Relaxed structures: R-3c LaAlO3(01-12) on R-3m RbLaO2(10-14)

2 cells of LaAlO3(01-12) on 2 of RbLaO2(10-14), with [20-2-1] along [1-210]; the film is strained by +3.0% and −1.5% in the plane and −0.4% along its normal. The learned potential PET-MAD placed the film on the substrate, for up to three pairs of terminations. DFT then relaxed up to 6 Å on each side of the interface, with the rest of the substrate held and the rest of the film rigid, and the same atoms of each slab alone.

The interface (20 Al, 34 La, 88 O and 14 Rb atoms), relaxed in r2SCAN+rVV10:
156
Lattice="7.4447 0 0 0 7.7844 0 0 0 51.2" pbc="T T F"
Rb 0.004 4.903 6.753
Rb 3.726 4.903 6.753
O 1.86 7.276 6.955
O 5.582 7.276 6.955
La 3.721 0.943 7.07
La 7.443 0.943 7.07
O 1.861 2.611 7.253
O 5.583 2.611 7.253
O 0.003 1.218 9.395
O 3.725 1.218 9.395
La 1.858 2.841 9.621
La 5.581 2.841 9.621
Rb 1.865 6.656 9.689
Rb 5.587 6.656 9.689
O 0 4.396 9.9
O 3.722 4.396 9.9
O 1.861 2.97 12.112
O 5.583 2.97 12.112
Rb 0 0.664 12.35
Rb 3.722 0.664 12.35
La 0 4.557 12.35
La 3.722 4.557 12.35
O 1.861 6.144 12.588
O 5.583 6.144 12.588
O 0 4.75 14.8
O 3.722 4.75 14.8
Rb 1.861 2.445 15.038
Rb 5.583 2.445 15.038
La 1.861 6.337 15.038
La 5.583 6.337 15.038
O 0 0.139 15.276
O 3.722 0.139 15.276
O 1.861 6.53 17.487
O 5.583 6.53 17.487
La 0 0.332 17.725
La 3.722 0.332 17.725
Rb 0 4.224 17.725
Rb 3.722 4.224 17.725
O 1.861 1.919 17.963
O 5.583 1.919 17.963
O 3.746 0.545 20.132
O 7.415 0.509 20.212
Rb 5.616 5.96 20.319
La 1.839 2.123 20.426
La 5.606 2.087 20.39
Rb 1.839 6.024 20.461
O 7.395 3.63 20.598
O 3.748 3.707 20.685
O 1.878 2.396 22.726
O 5.573 5.35 22.915
La 3.756 3.939 22.99
Rb 3.804 7.763 23.049
Rb 0.033 0.035 23.198
La 7.436 3.943 23.238
O 5.545 2.272 23.333
O 1.911 5.496 23.502
O 7.267 3.68 25.528
O 3.576 7.691 25.636
La 5.61 1.996 25.863
La 2.049 5.993 25.857
O 1.993 3.99 27.244
O 5.705 0.091 27.312
Al 0.084 3.91 27.341
Al 3.797 0.04 27.432
O 0.113 5.911 27.41
O 3.821 2.018 27.493
O 0.025 1.897 27.58
O 5.581 3.842 27.586
O 3.763 5.798 27.634
Al 0.03 0 27.704
Al 3.744 3.898 27.705
O 1.868 7.754 27.688
O 3.95 0.073 29.347
La 1.897 1.94 29.304
O 0.213 3.965 29.309
La 5.631 5.826 29.288
La 5.631 1.961 29.432
La 1.899 5.851 29.435
O 3.586 3.823 29.463
O 7.304 7.704 29.464
O 1.912 0.071 31.09
O 5.638 3.963 31.087
O 7.439 1.957 31.209
O 3.714 5.846 31.215
Al 0.044 0.001 31.3
Al 3.775 0.003 31.264
O 3.829 1.949 31.346
Al 0.051 3.897 31.263
Al 3.769 3.896 31.3
O 0.107 5.841 31.346
O 1.905 3.831 31.437
O 5.627 7.723 31.437
O 0.201 0.068 33.159
La 5.634 1.943 33.164
La 1.908 1.951 33.154
O 7.335 3.824 33.16
O 3.924 3.96 33.159
La 1.911 5.835 33.164
La 5.631 5.843 33.154
O 3.613 7.716 33.16
O 5.635 0.065 34.882
O 1.912 3.957 34.882
O 3.711 1.943 34.973
Al 0.051 3.888 35.042
Al 3.773 3.888 35.042
O 7.433 5.835 34.973
Al 0.051 7.781 35.042
Al 3.773 7.781 35.042
O 0.114 1.941 35.112
O 3.836 5.833 35.112
O 5.634 3.824 35.203
O 1.912 7.716 35.203
O 3.931 0.061 36.924
La 1.919 1.935 36.929
La 5.638 1.943 36.92
O 3.62 3.817 36.925
O 0.208 3.953 36.924
La 1.915 5.835 36.92
La 5.641 5.827 36.929
O 7.342 7.709 36.925
O 1.919 0.057 38.648
O 5.642 3.949 38.648
O 7.441 1.935 38.739
O 3.718 5.828 38.739
Al 0.058 3.881 38.808
Al 3.78 3.881 38.808
Al 0.058 7.773 38.808
Al 3.78 7.773 38.808
O 3.844 1.934 38.878
O 0.121 5.826 38.878
O 1.919 3.816 38.969
O 5.641 7.709 38.969
O 0.234 0.086 40.623
O 3.956 3.979 40.623
La 5.649 1.926 40.651
La 1.927 5.818 40.651
La 1.935 1.948 40.778
O 7.341 3.8 40.751
La 5.657 5.84 40.778
O 3.618 7.692 40.751
Al 0.086 0.006 42.382
Al 3.808 3.899 42.382
O 5.684 0.049 42.455
O 3.796 1.996 42.466
O 1.962 3.942 42.455
O 0.074 5.888 42.466
O 7.437 1.867 42.648
O 3.715 5.759 42.648
Al 7.443 3.789 42.704
Al 3.72 7.681 42.704
O 5.566 3.765 42.788
O 1.844 7.657 42.788
La 5.451 1.741 44.218
La 1.729 5.633 44.218
O 4.018 0.202 44.486
O 0.295 4.094 44.486

The strained slab of R-3c LaAlO3(01-12) alone (20 Al, 20 La and 60 O atoms), relaxed in r2SCAN+rVV10:
100
Lattice="7.4447 0 0 0 7.7844 0 0 0 32" pbc="T T F"
O 7.222 3.663 6.546
O 3.499 7.554 6.546
La 5.769 2.105 6.824
La 2.046 5.997 6.824
O 5.712 0.114 8.22
O 1.989 4.006 8.221
Al 3.818 0.065 8.322
Al 0.096 3.957 8.322
O 3.845 2.023 8.377
O 0.122 5.915 8.377
O 0.033 1.896 8.575
O 5.59 3.849 8.602
O 3.755 5.788 8.575
O 1.867 7.741 8.602
Al 3.746 3.887 8.654
Al 0.023 7.779 8.654
O 3.947 0.086 10.278
La 1.897 1.936 10.254
O 0.225 3.978 10.278
La 5.619 5.828 10.255
La 5.627 1.96 10.384
O 3.58 3.801 10.414
La 1.905 5.852 10.384
O 7.302 7.693 10.414
O 1.913 0.07 12.042
O 5.636 3.962 12.042
Al 3.774 0.006 12.214
O 7.44 1.954 12.159
Al 0.052 3.898 12.214
O 3.717 5.846 12.159
O 3.828 1.947 12.301
Al 3.766 3.89 12.252
O 0.106 5.84 12.301
Al 0.044 7.782 12.252
O 1.904 3.83 12.392
O 5.626 7.722 12.392
O 0.201 0.067 14.113
La 1.907 1.949 14.108
La 5.633 1.941 14.118
O 7.334 3.823 14.114
O 3.923 3.959 14.113
La 1.911 5.833 14.118
La 5.63 5.841 14.108
O 3.612 7.715 14.114
O 5.634 0.063 15.836
O 1.911 3.955 15.836
O 3.71 1.942 15.928
O 7.433 5.834 15.928
Al 0.05 3.887 15.997
Al 3.772 3.887 15.996
Al 0.05 7.779 15.996
Al 3.772 7.779 15.997
O 0.113 1.94 16.066
O 3.836 5.832 16.066
O 5.633 3.822 16.157
O 1.911 7.715 16.157
O 3.93 0.059 17.879
La 1.918 1.934 17.884
La 5.637 1.942 17.874
O 3.619 3.816 17.88
O 0.208 3.952 17.879
La 1.914 5.834 17.874
La 5.64 5.826 17.884
O 7.341 7.708 17.88
O 1.918 0.056 19.602
O 5.641 3.948 19.602
O 7.44 1.934 19.693
O 3.717 5.826 19.693
O 3.843 1.932 19.832
Al 0.057 3.88 19.762
Al 3.78 3.88 19.762
O 0.12 5.825 19.832
Al 0.057 7.772 19.762
Al 3.779 7.772 19.762
O 1.918 3.815 19.923
O 5.64 7.707 19.923
O 0.233 0.085 21.577
La 5.649 1.925 21.605
O 3.955 3.977 21.577
La 1.926 5.817 21.605
La 1.934 1.947 21.732
O 7.34 3.799 21.705
La 5.656 5.839 21.732
O 3.618 7.691 21.705
Al 0.085 0.005 23.336
Al 3.807 3.897 23.336
O 5.683 0.048 23.409
O 3.796 1.995 23.42
O 1.961 3.94 23.409
O 0.073 5.887 23.42
O 7.436 1.865 23.602
O 3.714 5.758 23.602
O 5.565 3.763 23.742
Al 7.442 3.788 23.658
O 1.843 7.655 23.742
Al 3.72 7.68 23.658
La 5.45 1.739 25.172
La 1.728 5.631 25.172
O 4.017 0.201 25.44
O 0.294 4.093 25.44
